Relaxed structures from a DFT study of these cases:
- an O vacancy with added 2 H near the interface of amorphous HfO2 on amorphous InGa3Zn2O8
- an O vacancy near the interface of amorphous HfO2 on amorphous InGa3Zn2O8

They can include metastable forms and reference structures, such as a clean host or a free molecule. Learned potentials proposed many of the starting structures, and made any amorphous part.

A periodic cell (Ga30H2Hf40In10O159Zn20, charge +2), relaxed in r2SCAN:
261
Lattice="11 0 0 0 11 0 0 0 25.96" pbc="T T T"
O 6.335 8.383 0.002
Ga 0.906 4.821 0.218
O 0.665 1.32 0.355
Ga 1.848 9.359 0.565
O 4.556 5.736 0.748
O 4.306 10.994 0.66
O 0.533 8.091 0.856
O 3.488 8.462 0.912
Zn 4.813 1.89 0.996
O 10.327 5.831 0.955
In 9.753 2.455 1.079
O 7.747 9.957 1.318
Zn 7.33 0.854 1.716
O 1.877 5.524 1.688
O 7.22 5.874 1.719
Zn 7.117 7.984 1.789
In 9.837 9.812 1.821
O 1.097 10.387 1.953
Ga 1.443 1.314 2.099
Zn 5.739 4.591 2.078
Ga 4.533 9.79 2.097
O 3.195 2.043 2.168
O 6.262 2.649 2.155
O 0.633 3.065 2.331
Ga 0.559 6.798 2.282
O 9.063 7.787 2.355
O 9.381 0.874 2.451
Ga 8.931 5.653 2.55
In 3.513 6.783 2.462
O 8.967 3.756 2.579
Zn 2.678 3.852 2.703
O 5.27 8.1 2.865
O 5.813 0.079 2.956
O 1.765 7.885 3.163
O 4.271 4.918 3.393
O 3.399 10.194 3.508
Zn 7.581 2.928 3.632
O 10.631 5.837 3.571
Zn 4.108 1.042 3.696
Ga 1.558 9.696 3.741
Ga 0.172 4.092 3.824
O 10.325 9.684 3.996
O 1.199 0.817 4.054
O 8.218 6.092 4.323
In 10.105 0.837 4.479
In 9.079 8 4.506
Ga 6.782 10.696 4.454
O 1.901 4.265 4.576
Ga 5.471 7.925 4.72
O 7.121 8.938 4.72
O 8.034 1.052 4.9
O 3.516 6.927 4.881
O 10.29 3.015 5.027
O 3.736 2.104 5.197
O 6.703 3.619 5.166
Ga 3.466 5.076 5.151
Ga 7.258 5.277 5.607
O 1.621 9.336 5.596
O 5.927 6.512 5.771
O 5.855 0.346 5.914
In 1.914 1.5 5.93
Ga 2.781 8.063 6.1
Zn 5.09 3.005 6.152
O 4.578 8.779 6.341
O 9.744 7.993 6.481
O 10.846 0.425 6.556
Ga 7.4 1.27 6.7
Zn 0.009 9.419 6.656
Ga 10.431 3.552 6.77
O 4.032 4.576 6.855
Ga 4.694 10.509 7.033
O 2.991 0.169 7.297
O 1.06 2.83 7.3
O 10.514 5.268 7.388
O 7.925 5.364 7.371
Zn 5.708 7.377 7.437
O 9.051 2.496 7.503
O 6.274 2.429 7.59
Ga 9.117 6.786 7.701
O 2.071 7.428 7.682
O 8.264 10.928 7.737
Ga 9.879 0.838 8.089
Zn 1.127 5.771 8.091
O 7.419 7.87 8.29
O 5.673 10.588 8.588
In 7.662 3.709 8.69
O 0.41 9.789 8.668
Ga 4.225 4.686 8.768
Ga 7.292 9.656 8.826
Ga 2.18 10.43 8.773
O 4.583 6.731 8.877
Zn 1.831 2.652 8.979
Zn 5.414 1.602 9.233
O 3.798 2.886 9.189
O 10.075 7.098 9.359
Ga 2.905 7.446 9.395
O 2.449 5.481 9.533
O 3.418 9.267 9.485
O 5.983 4.674 9.609
O 1.97 0.803 9.935
O 10.02 1.222 9.897
O 7.216 2.079 10.014
Ga 10.954 8.624 10.02
In 6.281 6.675 10.209
O 8.469 10.015 10.337
O 6.169 8.833 10.49
O 8.77 4.268 10.572
Ga 8.377 0.849 10.739
O 1.199 3.211 10.707
O 1.496 7.796 10.675
Ga 4.676 9.952 10.733
Ga 9.478 6.001 10.826
O 4.827 0.767 10.927
Zn 0.492 0.413 11.05
O 8.095 7.114 11.218
In 3.224 2.031 11.305
Ga 1.887 4.899 11.315
Zn 7.247 3.293 11.628
O 0.005 5.372 11.615
O 3.513 4.054 11.745
Ga 7.643 8.943 11.688
O 10.952 9.517 11.755
In 10.345 3.181 11.861
O 5.213 6.559 12.003
O 8.017 1.552 12.418
O 4.266 9.333 12.412
Ga 1.085 7.97 12.549
H 7.02 10.331 12.464
O 10.755 1.24 12.614
Ga 4.786 4.94 12.637
O 2.083 6.265 12.847
O 2.49 0.921 12.912
O 6.155 3.778 13.055
Zn 5.468 8.056 13.206
O 1.081 3.582 13.312
O 10.511 7.301 13.386
Zn 10.196 10.483 13.354
O 7.552 8.241 13.5
O 9.485 4.231 13.604
Zn 3.194 10.243 13.633
Hf 0.212 5.38 13.826
H 7.668 9.06 14.027
Hf 7.017 0.834 14.083
O 1.96 8.568 14.112
Hf 1.228 1.814 14.218
O 4.305 5.15 14.465
O 8.632 10.617 14.53
Hf 3.093 6.844 14.736
Zn 9.045 7.243 14.682
O 5.297 1.814 14.862
O 4.853 7.846 14.998
O 0.309 10.863 15.038
Hf 5.672 3.832 15.151
O 10.494 2.285 15.276
O 1.613 5.583 15.33
O 6.018 10.408 15.259
O 7.936 2.064 15.365
O 3.003 10.591 15.518
O 2.424 2.483 15.638
O 7.255 4.932 15.587
O 10.076 5.719 15.601
Hf 9.12 3.875 15.696
Hf 9.56 0.736 16.029
O 7.972 7.818 16.142
Hf 1.352 9.45 16.217
Hf 4.583 0.541 16.348
Hf 6.127 8.676 16.456
O 2.555 7.633 16.596
O 10.871 7.963 16.678
O 0.087 3.916 17.075
O 5.345 3.885 17.114
Hf 0.684 6.105 17.072
Hf 1.931 3.024 17.433
O 10.141 10.284 17.408
O 8.491 4.208 17.631
O 5.454 7.113 17.6
O 4.743 9.717 17.603
O 6.037 1.099 17.68
O 9.438 1.734 17.827
Hf 6.862 5.507 17.787
Hf 9.095 8.418 17.804
O 3.547 1.734 17.929
O 7.415 9.599 17.941
O 2.08 9.979 17.941
O 2.272 4.939 18.015
Hf 3.596 8.04 18.422
O 1.014 1.579 18.525
O 8.221 6.758 18.68
Hf 5.333 2.744 18.849
Hf 10.037 3.556 18.856
O 10.748 5.687 18.878
O 1.639 7.495 19.038
Hf 10.224 0.374 19.162
Hf 6.584 10.973 19.336
Hf 2.736 0.369 19.384
O 6.152 4.666 19.441
O 10.127 8.372 19.561
O 3.836 6.432 19.698
O 7.013 2.041 19.835
O 4.718 0.881 20.023
Hf 1.791 5.607 19.956
O 3.408 9.392 20.05
O 8.511 10.748 20.11
O 0.842 3.786 20.165
O 8.885 4.451 20.238
O 0.834 10.705 20.237
O 9.938 2.014 20.403
O 4.211 3.397 20.429
Hf 9.463 6.419 20.446
Hf 0.92 8.707 20.584
O 6.236 9.741 20.972
O 2.407 1.553 21.098
Hf 4.754 5.291 21.184
Hf 7.629 3.257 21.325
O 0.406 6.702 21.293
O 8.095 7.643 21.319
Hf 0.598 2.252 21.508
O 2.675 5.527 21.766
Hf 8.197 9.585 21.832
Hf 4.436 9.008 21.872
Hf 4.24 1.978 22.023
O 6.646 4.883 21.996
O 5.332 7.148 22.019
O 10.339 9.381 21.978
O 2.338 8.375 22.106
O 9.137 5.647 22.444
O 6.247 2.117 22.509
O 4.252 10.929 22.518
O 8.726 2.789 22.947
O 4.275 3.951 22.908
Hf 7.27 6.651 22.955
O 0.494 3.463 23.08
Hf 1.682 6.719 23.105
O 0.482 0.911 23.209
O 7.261 8.681 23.495
O 8.745 10.733 23.492
Hf 10.743 10.127 23.778
Hf 9.685 4.365 23.88
O 3.202 1.694 24.005
O 0.418 8.178 24
O 4.314 8.897 24.015
Hf 7.13 2.181 24.416
O 3.155 6.34 24.414
O 0.352 5.76 24.514
O 5.842 5.945 24.482
Hf 1.301 2.175 24.647
Hf 3.958 10.837 24.558
O 6.108 0.286 24.68
O 8.542 6.535 24.716
Hf 4.184 4.466 24.793
O 1.945 10.275 24.948
O 8.07 3.905 25.08
Hf 7.548 9.947 25.149
O 5.458 2.983 25.406
Hf 10.243 7.331 25.404
Hf 4.685 7.443 25.372
O 10.714 3.482 25.513
O 2.366 3.809 25.472
O 9.652 9.393 25.506
Zn 7.26 5.473 25.824
O 8.239 1.264 25.885

A periodic cell (Ga30H2Hf40In10O159Zn20, charge +2), relaxed in r2SCAN:
261
Lattice="11 0 0 0 11 0 0 0 25.96" pbc="T T T"
O 6.29 8.402 -0.001
Ga 0.863 4.841 0.203
O 0.624 1.325 0.37
Ga 1.814 9.357 0.548
O 4.52 5.735 0.726
O 4.287 10.98 0.657
O 0.508 8.079 0.84
O 3.447 8.451 0.907
Zn 4.774 1.88 0.98
O 10.278 5.834 0.951
In 9.733 2.428 1.079
O 7.71 9.952 1.319
Zn 7.288 0.839 1.715
O 1.835 5.513 1.681
O 7.181 5.857 1.711
Zn 7.086 7.965 1.773
In 9.801 9.798 1.819
O 1.054 10.37 1.938
Ga 1.409 1.292 2.115
O 6.224 2.608 2.136
Zn 5.718 4.562 2.073
Ga 4.507 9.762 2.086
O 3.164 2.02 2.169
Ga 0.513 6.78 2.275
O 9.032 7.774 2.335
O 0.601 3.034 2.364
In 3.473 6.759 2.45
O 9.348 0.848 2.457
O 8.909 3.718 2.543
Ga 8.902 5.605 2.518
Zn 2.633 3.833 2.688
O 5.239 8.065 2.847
O 5.783 0.041 2.979
O 1.719 7.854 3.167
O 4.245 4.883 3.366
O 3.362 10.158 3.481
Zn 7.563 2.857 3.603
O 10.595 5.798 3.561
Zn 4.071 1.007 3.681
Ga 1.524 9.664 3.722
Ga 0.166 4.065 3.866
O 10.318 9.627 3.994
O 1.181 0.752 4.061
O 8.188 6.032 4.292
In 10.091 0.783 4.48
In 9.068 7.934 4.484
Ga 6.754 10.621 4.46
O 1.897 4.25 4.566
Ga 5.46 7.845 4.693
O 7.105 8.858 4.707
O 8.028 0.947 4.923
O 3.486 6.884 4.86
O 10.233 2.945 4.999
O 6.64 3.514 5.112
Ga 3.468 5.033 5.143
O 3.704 1.961 5.252
Ga 7.229 5.159 5.539
O 1.652 9.345 5.596
O 5.894 6.391 5.702
O 5.886 0.212 5.982
In 1.926 1.233 5.994
Zn 5.074 2.893 6.146
Ga 2.765 8.017 6.09
O 4.582 8.667 6.339
O 9.736 7.897 6.466
O 10.813 0.321 6.553
Zn 0.017 9.322 6.631
Ga 7.45 1.113 6.731
Ga 10.45 3.372 6.757
O 4.075 4.516 6.83
Ga 4.754 10.355 7.103
O 10.571 5.128 7.213
O 1.061 2.639 7.292
O 7.969 5.143 7.267
O 3.074 0.043 7.405
Zn 5.647 7.205 7.381
O 6.307 2.307 7.57
O 9.092 2.313 7.56
Ga 9.169 6.551 7.576
O 2.054 7.393 7.678
O 8.296 10.762 7.777
Ga 9.919 0.636 8.178
Zn 1.001 5.798 8.174
O 7.403 7.571 8.218
O 0.455 9.77 8.618
O 5.772 10.301 8.636
In 7.7 3.582 8.667
Ga 4.209 4.653 8.743
Ga 7.463 9.364 8.75
O 4.559 6.643 8.88
Ga 2.227 10.342 8.881
Zn 1.778 2.627 8.99
O 3.761 2.874 9.148
Zn 5.415 1.613 9.162
O 10.223 6.779 9.202
Ga 2.865 7.383 9.402
O 6.022 4.596 9.572
O 2.397 5.454 9.558
O 3.459 9.163 9.594
Ga 10.806 8.575 9.887
O 1.917 0.764 9.961
O 9.887 0.986 10.023
O 9.042 9.175 9.957
O 7.165 2.075 10.082
In 6.33 6.595 10.14
O 8.892 4.067 10.532
O 6.5 8.762 10.467
O 1.364 7.791 10.597
Ga 4.935 9.904 10.569
O 4.82 0.73 10.73
Ga 9.6 5.785 10.678
O 1.216 3.155 10.752
Ga 8.244 0.865 10.919
Zn 0.458 0.351 11.102
In 3.27 1.998 11.217
O 8.168 6.736 11.257
Ga 1.917 4.846 11.359
Ga 8.121 8.594 11.442
H 7.727 10.51 11.501
Zn 7.213 3.389 11.604
O 3.587 4.036 11.696
O 0.032 5.291 11.688
O 5.215 6.653 11.917
O 0.011 9.544 11.851
In 10.372 3.132 11.968
O 4.702 9.514 12.357
Ga 1.111 8.015 12.478
O 8.033 1.763 12.565
Ga 4.795 5.031 12.56
O 10.897 1.272 12.752
O 2.117 6.288 12.809
O 2.729 0.895 12.893
O 6.264 4.047 13.061
Zn 5.689 8.095 13.146
O 7.736 8.559 13.258
O 1.273 3.622 13.378
O 10.59 7.333 13.39
Zn 10.331 10.446 13.429
Zn 3.468 10.205 13.561
O 9.688 4.115 13.79
H 7.908 9.377 13.778
Hf 0.285 5.42 13.865
O 2.12 8.617 13.978
Hf 1.496 1.828 14.147
Hf 7.225 1.054 14.295
O 4.289 5.261 14.381
O 8.775 10.743 14.579
Hf 3.166 6.944 14.695
Zn 9.259 7.532 14.758
O 5.538 2.089 14.886
O 4.956 7.936 14.915
O 0.447 10.803 15.026
Hf 5.702 4.088 15.144
O 6.049 10.629 15.271
O 1.667 5.681 15.364
O 8.322 2.186 15.466
O 3.211 10.545 15.455
O 2.891 2.333 15.563
O 7.321 5.112 15.639
O 10.106 5.907 15.605
O 0.24 2.208 15.747
Hf 9.13 4.113 15.843
O 8 8.075 16.034
Hf 9.845 0.837 16.102
Hf 4.475 0.903 16.242
Hf 1.534 9.482 16.153
Hf 6.119 8.885 16.436
O 2.685 7.714 16.574
O 10.934 8.101 16.645
O 5.363 4.029 17.105
O 10.945 4.135 17.079
Hf 0.7 6.218 17.107
Hf 1.754 2.984 17.181
O 10.062 10.392 17.48
O 5.924 1.227 17.637
O 5.481 7.221 17.56
O 8.417 4.275 17.734
Hf 9.088 8.523 17.78
O 4.807 9.791 17.771
O 9.487 1.838 17.874
O 3.457 1.891 17.941
Hf 6.818 5.615 17.867
O 7.406 9.673 17.946
O 2.061 10.178 17.863
O 2.175 4.829 18.011
Hf 3.66 8.084 18.437
O 0.982 1.777 18.578
O 8.225 6.864 18.647
Hf 5.248 2.852 18.843
Hf 10.033 3.656 18.928
O 10.736 5.778 18.906
O 1.642 7.515 18.946
Hf 10.093 0.445 19.248
Hf 6.428 0.004 19.271
Hf 2.66 0.504 19.367
O 6.082 4.76 19.488
O 10.135 8.456 19.533
O 3.83 6.468 19.678
O 6.91 2.1 19.809
Hf 1.778 5.624 19.934
O 4.623 0.942 20.009
O 3.25 9.434 20.053
O 8.379 10.821 20.114
O 0.772 10.789 20.2
O 0.716 3.912 20.316
O 8.834 4.547 20.27
O 9.843 2.095 20.462
O 4.16 3.456 20.455
Hf 9.464 6.51 20.463
Hf 0.954 8.775 20.525
O 6.138 9.769 20.933
O 2.344 1.629 21.134
Hf 4.731 5.335 21.221
Hf 7.594 3.276 21.308
O 0.412 6.798 21.259
O 8.043 7.694 21.296
Hf 0.536 2.308 21.552
O 2.65 5.593 21.753
Hf 8.113 9.635 21.812
Hf 4.365 9.053 21.87
O 10.276 9.456 21.933
Hf 4.191 2.027 22.034
O 6.633 4.912 22.018
O 5.293 7.196 22.018
O 2.289 8.438 22.129
O 6.212 2.15 22.503
O 9.151 5.739 22.465
O 4.203 10.97 22.514
O 8.695 2.835 22.94
O 4.237 3.991 22.919
Hf 7.246 6.689 22.954
O 0.468 3.496 23.131
Hf 1.633 6.764 23.095
O 0.427 0.942 23.227
O 7.218 8.713 23.488
O 8.681 10.77 23.481
Hf 10.671 10.153 23.746
Hf 9.644 4.402 23.891
O 3.167 1.723 24.019
O 0.338 8.204 23.97
O 4.282 8.927 24.004
Hf 7.098 2.202 24.41
O 3.105 6.368 24.407
O 0.317 5.792 24.52
O 5.801 5.974 24.466
Hf 3.921 10.863 24.557
O 6.065 0.312 24.673
Hf 1.264 2.187 24.668
O 8.488 6.553 24.731
Hf 4.139 4.488 24.814
O 1.919 10.291 24.945
O 8.03 3.92 25.08
Hf 7.503 9.973 25.152
O 5.421 3.002 25.404
Hf 10.194 7.358 25.399
Hf 4.642 7.464 25.354
O 10.67 3.496 25.523
O 2.328 3.822 25.485
O 9.604 9.414 25.495
Zn 7.197 5.481 25.813
O 8.201 1.262 25.876

A periodic cell (Ga30H2Hf40In10O159Zn20, charge +4), relaxed in r2SCAN:
261
Lattice="11 0 0 0 11 0 0 0 25.96" pbc="T T T"
O 6.325 8.375 0.007
Ga 0.866 4.832 0.204
O 0.603 1.318 0.377
Ga 1.818 9.344 0.545
O 4.541 5.721 0.722
O 4.306 10.979 0.652
O 0.471 8.102 0.867
O 3.458 8.442 0.891
Zn 4.76 1.887 0.966
O 10.281 5.837 0.968
In 9.725 2.415 1.077
O 7.666 9.943 1.33
Zn 7.253 0.825 1.71
O 1.852 5.511 1.671
O 7.199 5.854 1.693
Zn 7.1 7.946 1.756
In 9.83 9.782 1.802
O 1.088 10.373 1.936
Ga 1.414 1.294 2.114
O 6.243 2.591 2.133
Zn 5.732 4.556 2.076
Ga 4.515 9.758 2.072
O 3.17 2.025 2.167
Ga 0.545 6.77 2.276
O 8.98 7.789 2.322
O 9.324 0.816 2.441
O 0.603 3.041 2.373
In 3.501 6.755 2.442
O 8.89 3.702 2.537
Ga 8.92 5.59 2.517
Zn 2.642 3.838 2.687
O 5.264 8.07 2.83
O 5.806 0.056 2.972
O 1.753 7.858 3.145
O 4.265 4.877 3.36
O 3.394 10.157 3.483
Zn 7.586 2.819 3.64
O 10.608 5.803 3.562
Zn 4.077 1.009 3.682
Ga 1.545 9.665 3.717
Ga 0.19 4.07 3.889
O 10.326 9.608 3.96
O 1.186 0.748 4.051
O 8.197 6.026 4.276
In 10.098 0.766 4.476
In 9.066 7.934 4.491
Ga 6.763 10.628 4.47
O 1.926 4.265 4.559
Ga 5.467 7.856 4.689
O 7.112 8.866 4.702
O 3.503 6.897 4.845
O 8.031 0.972 4.907
O 10.243 2.942 4.994
O 6.635 3.513 5.114
Ga 3.5 5.049 5.148
O 3.699 1.952 5.254
Ga 7.238 5.16 5.535
O 1.664 9.346 5.584
O 5.899 6.388 5.681
O 5.893 0.232 5.979
In 1.919 1.204 6.001
Ga 2.783 8.024 6.091
Zn 5.067 2.888 6.151
O 4.601 8.673 6.336
O 10.812 0.304 6.534
O 9.751 7.891 6.458
Zn 0.04 9.303 6.644
Ga 7.467 1.133 6.734
Ga 10.452 3.364 6.761
O 4.087 4.513 6.831
Ga 4.766 10.362 7.102
O 10.578 5.121 7.21
O 1.056 2.613 7.297
O 7.973 5.149 7.259
O 3.08 0.034 7.402
Zn 5.663 7.191 7.371
O 9.082 2.303 7.544
O 6.299 2.316 7.576
Ga 9.178 6.553 7.577
O 2.062 7.4 7.67
O 8.302 10.759 7.755
Ga 9.929 0.622 8.17
Zn 1.006 5.802 8.173
O 7.41 7.582 8.203
O 0.464 9.779 8.615
O 5.781 10.356 8.643
In 7.711 3.594 8.668
Ga 7.474 9.371 8.742
Ga 4.22 4.649 8.752
O 4.572 6.64 8.869
Ga 2.24 10.336 8.886
Zn 1.792 2.614 8.988
O 3.788 2.849 9.143
Zn 5.438 1.601 9.169
O 10.232 6.781 9.197
Ga 2.879 7.38 9.395
O 2.413 5.444 9.542
O 6.031 4.595 9.579
O 3.484 9.161 9.587
Ga 10.816 8.581 9.89
O 9.05 9.183 9.944
O 1.942 0.758 9.968
O 9.897 0.991 10.009
O 7.168 2.063 10.068
In 6.336 6.601 10.135
O 6.509 8.772 10.449
O 8.896 4.065 10.521
O 1.382 7.791 10.583
Ga 4.951 9.906 10.558
O 4.843 0.742 10.748
O 1.241 3.15 10.748
Ga 9.606 5.786 10.673
Ga 8.262 0.865 10.919
Zn 0.467 0.352 11.092
In 3.274 2.009 11.231
O 8.174 6.741 11.245
Ga 1.927 4.85 11.353
Ga 8.133 8.599 11.431
H 7.742 10.515 11.513
Zn 7.221 3.399 11.598
O 3.607 4.052 11.674
O 0.039 5.282 11.676
O 0.019 9.54 11.832
O 5.212 6.682 11.908
In 10.38 3.13 11.966
O 4.737 9.555 12.361
Ga 4.805 5.051 12.549
Ga 1.122 8.014 12.468
O 8.054 1.784 12.55
O 10.915 1.269 12.743
O 2.123 6.29 12.8
O 2.756 0.899 12.903
O 6.276 4.072 13.051
Zn 5.703 8.108 13.143
O 7.747 8.561 13.249
O 1.284 3.625 13.367
O 10.597 7.334 13.378
Zn 10.346 10.441 13.418
Zn 3.475 10.206 13.57
O 9.7 4.115 13.788
H 7.922 9.383 13.764
Hf 0.294 5.423 13.857
O 2.135 8.625 13.965
Hf 1.504 1.833 14.142
Hf 7.24 1.06 14.281
O 4.298 5.274 14.37
O 8.784 10.745 14.564
Hf 3.173 6.949 14.688
Zn 9.246 7.524 14.731
O 5.552 2.1 14.863
O 4.963 7.955 14.904
O 0.455 10.797 15.017
Hf 5.707 4.098 15.131
O 6.058 10.643 15.275
O 1.676 5.683 15.357
O 8.336 2.188 15.456
O 3.225 10.547 15.469
O 2.906 2.348 15.553
O 7.325 5.121 15.641
O 10.112 5.914 15.597
O 0.261 2.196 15.751
Hf 9.131 4.12 15.831
O 8.004 8.072 16.028
Hf 9.854 0.833 16.093
Hf 4.482 0.929 16.219
Hf 1.537 9.483 16.152
Hf 6.132 8.896 16.431
O 2.692 7.717 16.568
O 10.946 8.101 16.648
O 5.37 4.026 17.096
O 10.948 4.135 17.068
Hf 0.706 6.217 17.093
Hf 1.759 2.982 17.173
O 5.479 7.219 17.545
O 10.081 10.392 17.476
O 5.92 1.23 17.634
O 8.422 4.276 17.732
Hf 9.103 8.522 17.765
O 4.841 9.782 17.815
O 9.49 1.836 17.867
O 3.454 1.888 17.934
Hf 6.821 5.619 17.854
O 7.426 9.683 17.932
O 2.079 10.156 17.873
O 2.178 4.824 18.011
Hf 3.667 8.094 18.424
O 0.979 1.786 18.585
O 8.232 6.867 18.64
Hf 5.244 2.853 18.832
Hf 10.037 3.653 18.912
O 10.747 5.772 18.901
O 1.652 7.506 18.95
Hf 10.086 0.446 19.242
Hf 6.413 10.988 19.251
Hf 2.648 0.506 19.358
O 6.076 4.765 19.48
O 10.144 8.45 19.532
O 3.841 6.472 19.679
O 6.899 2.093 19.813
Hf 1.78 5.611 19.922
O 4.61 0.939 20.013
O 3.241 9.423 20.065
O 8.373 10.813 20.109
O 0.764 10.787 20.195
O 0.705 3.916 20.331
O 8.826 4.551 20.257
O 4.148 3.456 20.443
Hf 9.477 6.513 20.44
O 9.821 2.1 20.465
Hf 0.968 8.772 20.514
O 6.138 9.759 20.934
O 2.329 1.626 21.138
Hf 4.749 5.326 21.201
Hf 7.615 3.257 21.294
O 0.421 6.795 21.262
O 8.054 7.689 21.297
Hf 0.521 2.307 21.551
O 2.672 5.598 21.749
Hf 8.115 9.633 21.795
Hf 4.366 9.046 21.858
O 10.272 9.453 21.941
Hf 4.178 2.012 22.006
O 6.642 4.895 22.011
O 5.306 7.186 22.019
O 2.287 8.435 22.146
O 9.157 5.71 22.444
O 6.201 2.156 22.506
O 4.192 10.959 22.508
O 4.234 3.986 22.908
Hf 7.247 6.67 22.929
O 8.684 2.825 22.957
O 0.458 3.488 23.144
Hf 1.625 6.765 23.087
O 0.417 0.935 23.232
O 7.234 8.695 23.497
O 8.668 10.774 23.481
Hf 10.666 10.148 23.744
Hf 9.636 4.392 23.904
O 3.16 1.72 24.017
O 0.336 8.199 23.988
O 4.303 8.922 24.007
Hf 7.081 2.184 24.392
O 3.109 6.362 24.413
O 0.321 5.789 24.533
O 5.809 5.964 24.459
Hf 3.911 10.861 24.545
O 6.057 0.304 24.651
Hf 1.256 2.177 24.665
O 8.507 6.486 24.709
Hf 4.127 4.476 24.807
O 1.917 10.287 24.947
O 8.039 3.869 25.124
Hf 7.497 9.968 25.116
Hf 4.641 7.452 25.332
O 5.417 2.995 25.398
Hf 10.187 7.344 25.401
O 10.668 3.492 25.535
O 2.328 3.809 25.489
O 9.578 9.404 25.505
Zn 7.183 5.443 25.795
O 8.16 1.208 25.907
